Relaxed structures: R-3m NaTmS2(10-14) on P-3m1 Ba3MgNb2O9(01-11)

3 cells of NaTmS2(10-14) on 2 of Ba3MgNb2O9(01-11), with [12-3-1] along [1-213]; the film is strained by +4.7% and +2.6% in the plane and −1.4% along its normal. The learned potential PET-MAD placed the film on the substrate, for up to three pairs of terminations. DFT then relaxed up to 6 Å on each side of the interface, with the rest of the substrate held and the rest of the film rigid, and the same atoms of each slab alone.

The interface (30 Ba, 10 Mg, 21 Na, 20 Nb, 90 O, 42 S and 21 Tm atoms), relaxed in r2SCAN+rVV10:
234
Lattice="-2.8809 8.655 0 -11.5237 0 0 0 0 51.2" pbc="T T F"
O -11.525 8.629 6.847
O -5.763 8.629 6.847
Ba -8.639 2.678 7.023
Ba -2.877 2.678 7.023
O -11.524 2.832 6.983
O -5.763 2.832 6.983
O -8.643 5.715 6.994
O -2.881 5.715 6.994
Ba -11.519 5.959 7.016
Ba -5.757 5.959 7.016
Ba -8.638 8.606 7.052
Ba -2.876 8.606 7.052
Nb -11.522 2.818 8.909
Nb -5.76 2.818 8.909
Mg -11.523 8.635 8.946
Mg -5.761 8.635 8.946
O -10.127 1.469 8.974
O -7.158 1.47 8.974
O -4.365 1.469 8.974
O -1.397 1.47 8.974
O -10.099 4.285 8.96
O -7.193 4.281 8.962
O -4.337 4.285 8.96
O -1.431 4.281 8.962
Nb -8.641 5.786 8.97
Nb -2.879 5.786 8.97
O -12.999 7.128 8.963
O -10.046 7.128 8.963
O -7.238 7.128 8.963
O -4.284 7.128 8.963
O -8.643 5.702 10.94
O -2.881 5.702 10.94
O -11.524 2.853 11.024
Ba -8.64 2.869 11.042
O -5.762 2.853 11.024
Ba -2.878 2.869 11.042
Ba -11.521 5.744 11.032
Ba -5.759 5.744 11.032
Ba -8.642 8.611 11.024
Ba -2.88 8.611 11.024
O -11.524 8.639 11.09
O -5.762 8.639 11.09
O -12.925 4.245 13.05
O -10.122 4.245 13.05
O -7.163 4.245 13.05
O -4.36 4.245 13.05
Nb -11.524 8.554 13.009
Nb -5.762 8.554 13.009
O -10.083 1.414 13.06
O -7.202 1.414 13.06
O -4.321 1.414 13.06
O -1.441 1.414 13.06
Nb -11.524 2.929 13.112
Nb -5.762 2.929 13.112
Mg -8.643 5.741 13.06
Mg -2.881 5.741 13.06
O -12.925 7.238 13.071
O -10.122 7.238 13.071
O -7.163 7.238 13.071
O -4.36 7.238 13.071
O -11.524 2.845 15.033
O -5.762 2.845 15.033
Ba -8.643 2.86 15.098
Ba -2.881 2.86 15.098
Ba -11.524 5.746 15.1
Ba -5.762 5.746 15.1
O -11.524 8.63 15.099
Ba -8.643 8.63 15.099
O -5.762 8.63 15.099
Ba -2.881 8.63 15.099
O -8.643 5.761 15.165
O -2.881 5.761 15.165
O -10.044 1.368 17.127
O -7.241 1.368 17.127
O -4.282 1.368 17.127
O -1.48 1.368 17.127
Mg -11.524 2.865 17.137
Mg -5.762 2.865 17.137
O -10.044 4.361 17.148
O -7.241 4.361 17.148
O -4.282 4.361 17.148
O -1.479 4.361 17.148
Nb -8.643 5.677 17.086
Nb -2.881 5.677 17.086
O -12.964 7.192 17.137
O -10.083 7.192 17.137
O -7.202 7.192 17.137
O -4.321 7.192 17.137
Nb -8.643 0.052 17.189
Nb -2.881 0.052 17.189
O -11.524 8.623 19.11
O -5.762 8.623 19.11
O -11.524 2.884 19.242
Ba -8.643 2.869 19.177
O -5.762 2.884 19.242
Ba -2.881 2.869 19.177
Ba -11.524 5.754 19.176
O -8.643 5.754 19.176
Ba -5.762 5.754 19.176
O -2.881 5.754 19.176
Ba -8.643 8.638 19.175
Ba -2.881 8.638 19.175
O -10.122 1.49 21.232
O -7.165 1.485 21.229
O -4.357 1.487 21.2
O -1.389 1.476 21.218
Nb -11.522 2.804 21.154
Nb -5.761 2.798 21.172
O -10.086 4.304 21.233
O -7.208 4.314 21.21
O -4.32 4.326 21.209
O -1.435 4.312 21.217
O -13.009 7.146 21.205
O -10.043 7.137 21.204
O -7.234 7.138 21.205
O -4.279 7.144 21.214
Mg -11.524 8.641 21.223
Mg -5.761 8.642 21.215
Nb -8.633 5.827 21.269
Nb -2.885 5.825 21.269
O -5.739 2.882 23.237
Ba -2.894 2.855 23.242
O -2.867 5.744 23.197
O -8.629 5.75 23.188
Ba -2.879 8.643 23.249
Ba -5.752 0.003 23.253
O -2.901 0.036 23.325
O -11.562 2.842 23.272
Ba -8.619 2.859 23.27
Ba -11.518 5.782 23.256
Ba -5.752 5.752 23.279
O -11.554 8.654 23.344
O -10.177 1.384 25.242
O -10.18 4.301 25.194
O -7.094 4.293 25.207
O -4.34 7.279 25.206
Nb -5.716 8.558 25.249
O -7.157 1.422 25.291
Nb -11.473 2.954 25.293
O -4.198 4.045 25.339
O -1.422 4.207 25.324
Mg -8.607 5.746 25.269
Mg -2.875 5.757 25.295
O -9.974 7.414 25.327
Nb -11.535 8.589 25.287
O -4.445 1.344 25.361
O -1.654 1.577 25.375
Nb -5.802 2.946 25.38
O -12.688 7.068 25.398
O -7.229 7.354 25.376
Tm -2.875 2.949 27.009
Tm -8.617 8.58 26.979
Tm -11.681 5.898 27.429
Na -2.907 8.582 27.636
S -2.997 0.167 27.743
Na -8.623 2.942 27.678
S -11.605 3.011 27.741
S -2.797 5.611 27.745
Na -5.758 5.793 27.65
S -8.872 5.884 27.719
S -5.667 2.73 27.752
S -11.4 8.646 27.756
S -2.869 2.868 30.136
S -8.631 8.645 30.13
S -11.547 5.773 30.155
Na -8.727 0.165 30.445
Tm -3.079 0.19 30.402
S -0.282 0.287 30.445
Tm -11.725 3.03 30.419
Na -5.854 2.987 30.448
Na -3.029 5.85 30.419
Tm -8.803 5.967 30.368
S -6.047 6.054 30.442
S -8.941 3.179 30.455
S -3.004 0.08 33.049
S -11.647 2.965 33.049
S -8.766 5.85 33.049
Na -5.981 0.237 33.111
Tm -0.22 0.235 33.109
Tm -8.863 3.12 33.109
Na -3.1 3.122 33.111
Na -11.743 6.007 33.111
Tm -5.982 6.005 33.109
S -8.959 0.393 33.17
S -6.078 3.277 33.17
S -3.197 6.163 33.17
S -0.179 0.135 35.791
S -8.821 3.02 35.791
S -5.94 5.905 35.791
Tm -8.918 0.29 35.851
Na -3.156 0.292 35.852
S -6.133 0.448 35.912
Na -11.799 3.177 35.852
Tm -6.037 3.175 35.851
S -3.252 3.333 35.912
Na -8.918 6.062 35.852
Tm -3.156 6.06 35.851
S -11.895 6.218 35.912
S -8.877 0.191 38.532
S -5.996 3.076 38.532
S -3.115 5.961 38.532
Tm -6.092 0.345 38.592
Na -0.33 0.347 38.594
Na -8.973 3.232 38.594
Tm -3.211 3.23 38.592
Tm -11.854 6.115 38.592
Na -6.092 6.117 38.594
S -3.307 0.503 38.653
S -11.95 3.388 38.653
S -9.069 6.273 38.653
S -6.015 0.287 41.336
S -3.134 3.172 41.336
S -11.777 6.057 41.336
Na -8.989 0.376 41.408
Tm -3.26 0.416 41.408
S -0.464 0.502 41.38
Tm -11.902 3.301 41.408
Na -6.108 3.26 41.408
S -9.107 3.387 41.38
Na -3.227 6.146 41.408
Tm -9.021 6.186 41.408
S -6.226 6.272 41.38
Tm -0.312 0.348 44.004
Tm -8.955 3.233 44.004
Tm -6.074 6.118 44.004
S -3.106 0.259 44.118
S -11.749 3.144 44.118
S -8.868 6.029 44.118
Na -6.179 0.463 44.181
Na -3.298 3.348 44.181
Na -11.941 6.233 44.181
S -9.153 0.55 44.266
S -6.272 3.435 44.266
S -3.391 6.32 44.266

The strained slab of R-3m NaTmS2(10-14) alone (21 Na, 42 S and 21 Tm atoms), relaxed in r2SCAN+rVV10:
84
Lattice="-2.8809 8.655 0 -11.5237 0 0 0 0 30.24" pbc="T T F"
S -5.665 2.78 6.788
S -2.785 5.665 6.788
S -11.427 8.55 6.788
Na -0.022 0.015 6.856
S -3.124 0.24 6.942
Na -8.665 2.904 6.856
S -11.767 3.126 6.942
Na -5.782 5.789 6.856
S -8.886 6.01 6.942
Tm -5.89 0.122 7.07
Tm -3.009 3.007 7.07
Tm -11.651 5.892 7.071
Na -8.774 0.135 9.6
Tm -2.978 0.091 9.615
S -2.866 2.862 9.632
Tm -11.62 2.976 9.615
Na -5.893 3.02 9.6
S -11.508 5.747 9.632
Tm -8.74 5.861 9.615
Na -3.013 5.905 9.6
S -8.628 8.633 9.632
S -0.248 0.248 9.689
S -8.891 3.133 9.689
S -6.01 6.018 9.689
S -2.944 0.022 12.318
S -11.587 2.907 12.318
S -8.706 5.792 12.318
Na -5.922 0.178 12.38
Tm -0.16 0.177 12.378
S -8.899 0.334 12.439
Tm -8.803 3.062 12.378
Na -3.041 3.063 12.38
S -6.018 3.219 12.439
Na -11.684 5.948 12.38
Tm -5.922 5.947 12.378
S -3.137 6.104 12.439
S -0.119 0.077 15.059
Tm -8.858 0.232 15.12
Na -3.096 0.234 15.121
S -8.762 2.962 15.059
Na -11.739 3.119 15.121
Tm -5.977 3.117 15.12
S -5.881 5.847 15.059
Na -8.858 6.004 15.121
Tm -3.096 6.002 15.12
S -6.073 0.39 15.18
S -3.192 3.275 15.18
S -11.835 6.16 15.18
S -8.817 0.132 17.801
S -5.936 3.017 17.801
S -3.055 5.902 17.801
Tm -6.032 0.287 17.861
Na -0.27 0.289 17.863
S -3.248 0.445 17.922
Na -8.913 3.174 17.863
Tm -3.151 3.172 17.861
S -11.89 3.33 17.922
Tm -11.794 6.057 17.861
Na -6.032 6.059 17.863
S -9.009 6.215 17.922
S -5.956 0.229 20.604
S -0.404 0.444 20.648
S -3.075 3.114 20.604
S -9.047 3.329 20.648
S -11.717 5.999 20.604
S -6.166 6.214 20.648
Na -8.929 0.317 20.677
Tm -3.2 0.357 20.677
Tm -11.843 3.242 20.677
Na -6.048 3.202 20.677
Tm -8.962 6.128 20.677
Na -3.167 6.087 20.677
Tm -0.252 0.29 23.272
Tm -8.895 3.175 23.272
Tm -6.014 6.06 23.272
S -3.047 0.201 23.387
Na -6.119 0.405 23.449
S -11.69 3.086 23.387
Na -3.238 3.29 23.449
S -8.809 5.971 23.387
Na -11.881 6.175 23.449
S -9.093 0.492 23.534
S -6.212 3.377 23.534
S -3.331 6.262 23.534

The interface (30 Ba, 10 Mg, 21 Na, 20 Nb, 90 O, 42 S and 21 Tm atoms), relaxed in r2SCAN+rVV10:
234
Lattice="-2.8809 8.655 0 -11.5237 0 0 0 0 51.2" pbc="T T F"
O -10.146 1.495 6.682
O -7.136 1.495 6.682
O -4.384 1.495 6.682
O -1.374 1.495 6.682
O -10.089 4.282 6.672
O -7.193 4.282 6.68
O -4.328 4.282 6.672
O -1.432 4.282 6.68
O -13.023 7.087 6.687
O -10.022 7.085 6.689
O -7.261 7.087 6.687
O -4.261 7.085 6.689
Mg -11.523 8.623 6.691
Mg -5.761 8.623 6.691
Nb -11.521 2.79 6.783
Nb -5.759 2.79 6.783
Nb -8.641 5.791 6.801
Nb -2.879 5.791 6.801
Ba -8.64 2.836 8.628
Ba -2.878 2.836 8.628
Ba -11.521 5.759 8.614
Ba -5.76 5.759 8.614
Ba -8.643 8.603 8.616
Ba -2.881 8.603 8.616
O -11.521 2.853 8.691
O -5.76 2.853 8.691
O -8.642 5.711 8.67
O -2.881 5.711 8.67
O -11.523 8.642 8.772
O -5.761 8.642 8.772
O -12.921 4.232 10.745
O -10.127 4.232 10.744
O -7.159 4.232 10.745
O -4.365 4.232 10.744
Nb -11.525 8.548 10.688
Nb -5.763 8.548 10.688
O -10.089 1.417 10.753
O -7.194 1.419 10.751
O -4.327 1.417 10.753
O -1.432 1.419 10.751
Nb -11.524 2.922 10.838
Nb -5.763 2.922 10.838
Mg -8.644 5.739 10.758
Mg -2.882 5.739 10.758
O -12.922 7.24 10.769
O -10.126 7.24 10.77
O -7.16 7.24 10.769
O -4.364 7.24 10.77
O -11.524 2.845 12.729
O -5.762 2.845 12.729
Ba -8.643 2.86 12.795
Ba -2.881 2.86 12.795
Ba -11.524 5.746 12.796
Ba -5.762 5.746 12.796
O -11.524 8.63 12.795
Ba -8.643 8.63 12.795
O -5.762 8.63 12.795
Ba -2.881 8.63 12.795
O -8.643 5.761 12.861
O -2.881 5.761 12.861
O -10.044 1.368 14.823
O -7.241 1.368 14.823
O -4.282 1.368 14.823
O -1.48 1.368 14.823
Mg -11.524 2.865 14.834
Mg -5.762 2.865 14.834
O -10.044 4.361 14.845
O -7.241 4.361 14.845
O -4.282 4.361 14.845
O -1.479 4.361 14.845
Nb -8.643 5.677 14.783
Nb -2.881 5.677 14.783
O -12.964 7.192 14.834
O -10.083 7.192 14.834
O -7.202 7.192 14.834
O -4.321 7.192 14.834
Nb -8.643 0.052 14.885
Nb -2.881 0.052 14.885
O -11.524 8.623 16.806
O -5.762 8.623 16.806
O -11.524 2.884 16.938
Ba -8.643 2.869 16.873
O -5.762 2.884 16.938
Ba -2.881 2.869 16.873
Ba -11.524 5.754 16.872
O -8.643 5.754 16.872
Ba -5.762 5.754 16.872
O -2.881 5.754 16.872
Ba -8.643 8.638 16.872
Ba -2.881 8.638 16.872
O -10.122 1.484 18.922
O -7.163 1.484 18.922
O -4.36 1.484 18.922
O -1.401 1.484 18.922
Nb -11.524 2.8 18.86
Nb -5.762 2.8 18.86
O -10.083 4.315 18.911
O -7.202 4.315 18.911
O -4.321 4.315 18.911
O -1.441 4.315 18.911
O -13.003 7.146 18.9
O -10.044 7.146 18.9
O -7.241 7.146 18.9
O -4.282 7.146 18.9
Mg -11.524 8.643 18.911
Mg -5.762 8.643 18.911
Nb -8.643 5.83 18.962
Nb -2.881 5.83 18.962
O -11.519 2.873 20.929
Ba -8.634 2.883 20.939
Ba -2.891 2.86 20.927
O -8.649 5.744 20.878
O -2.873 5.748 20.886
Ba -11.524 5.771 20.947
Ba -5.76 5.758 20.948
Ba -8.623 8.646 20.939
Ba -2.899 8.643 20.931
O -2.871 0.03 20.992
O -5.766 2.867 20.964
O -8.653 0.012 21.077
O -1.423 1.45 22.917
O -10.138 4.261 22.908
O -7.162 7.257 22.914
O -10.072 1.43 23.019
O -4.35 1.447 22.962
Nb -11.543 2.944 23.026
O -7.142 4.239 22.954
O -12.935 4.28 22.983
O -4.357 4.261 23.035
Mg -8.643 5.754 23.015
Mg -2.879 5.755 23.037
O -4.346 7.236 22.983
O -10.14 7.28 23.008
Nb -11.528 8.612 22.987
Nb -5.754 8.572 22.957
O -7.21 1.427 23.072
Nb -5.743 2.923 23.096
O -12.917 7.264 23.087
O -2.884 0.061 24.906
O -11.53 2.855 24.932
Ba -2.855 2.901 24.919
Ba -8.67 3.031 24.906
Ba -11.439 5.766 24.913
Ba -5.85 5.799 24.906
Ba -8.607 8.487 24.912
Ba -2.915 8.601 24.897
O -5.753 2.877 25.064
O -8.631 5.755 25.079
O -11.513 8.635 25.301
O -2.879 5.737 25.468
Tm -8.667 0.018 27.566
Tm -2.902 5.785 27.589
Na -8.616 5.726 27.656
S -8.479 2.715 27.846
S -14.248 8.518 27.842
S -5.874 0.158 27.872
Na -11.471 2.818 27.863
Tm -5.798 2.91 27.86
S -3.033 2.973 27.887
S -5.63 5.591 27.853
S -11.638 5.885 27.87
Na -5.708 8.619 27.861
S -2.794 5.671 30.449
S -11.434 8.563 30.404
S -5.683 2.79 30.472
Tm -5.853 0.025 30.57
Na -0.019 0.011 30.579
S -3.085 0.202 30.623
Na -8.707 2.914 30.582
Tm -2.928 2.974 30.581
S -11.719 3.082 30.617
Na -5.787 5.841 30.583
Tm -11.613 5.859 30.56
S -8.84 5.959 30.601
S -2.903 2.862 33.232
S -11.546 5.747 33.232
S -8.665 8.633 33.232
Na -8.761 0.134 33.294
Tm -2.999 0.132 33.292
Tm -11.642 3.017 33.292
Na -5.88 3.019 33.294
Tm -8.761 5.902 33.292
Na -2.999 5.904 33.294
S -0.214 0.29 33.353
S -8.857 3.175 33.353
S -5.976 6.06 33.353
S -2.958 0.033 35.973
Na -5.935 0.19 36.035
Tm -0.174 0.188 36.034
S -11.601 2.918 35.973
Tm -8.816 3.073 36.034
Na -3.054 3.075 36.035
S -8.72 5.803 35.973
Na -11.697 5.959 36.035
Tm -5.936 5.958 36.034
S -8.912 0.345 36.094
S -6.032 3.23 36.094
S -3.151 6.115 36.094
S -0.133 0.088 38.715
S -8.775 2.973 38.715
S -5.894 5.858 38.715
Tm -8.872 0.243 38.775
Na -3.11 0.245 38.777
S -6.087 0.401 38.836
Na -11.752 3.13 38.777
Tm -5.991 3.128 38.775
S -3.206 3.286 38.836
Na -8.871 6.015 38.777
Tm -3.11 6.013 38.775
S -11.849 6.171 38.836
S -8.795 0.185 41.519
S -5.914 3.07 41.519
S -3.033 5.955 41.519
Tm -6.039 0.313 41.591
Na -0.245 0.273 41.591
S -3.244 0.4 41.562
Na -8.888 3.158 41.591
Tm -3.158 3.198 41.591
S -11.886 3.285 41.562
Na -6.007 6.043 41.591
Tm -11.801 6.083 41.591
S -9.006 6.17 41.562
Tm -3.092 0.245 44.186
Tm -11.734 3.131 44.186
Tm -8.853 6.016 44.186
S -5.886 0.157 44.301
S -3.005 3.042 44.301
S -11.648 5.926 44.301
Na -8.958 0.361 44.363
S -0.409 0.448 44.448
Na -6.077 3.246 44.363
S -9.052 3.333 44.448
Na -3.196 6.131 44.363
S -6.171 6.218 44.448
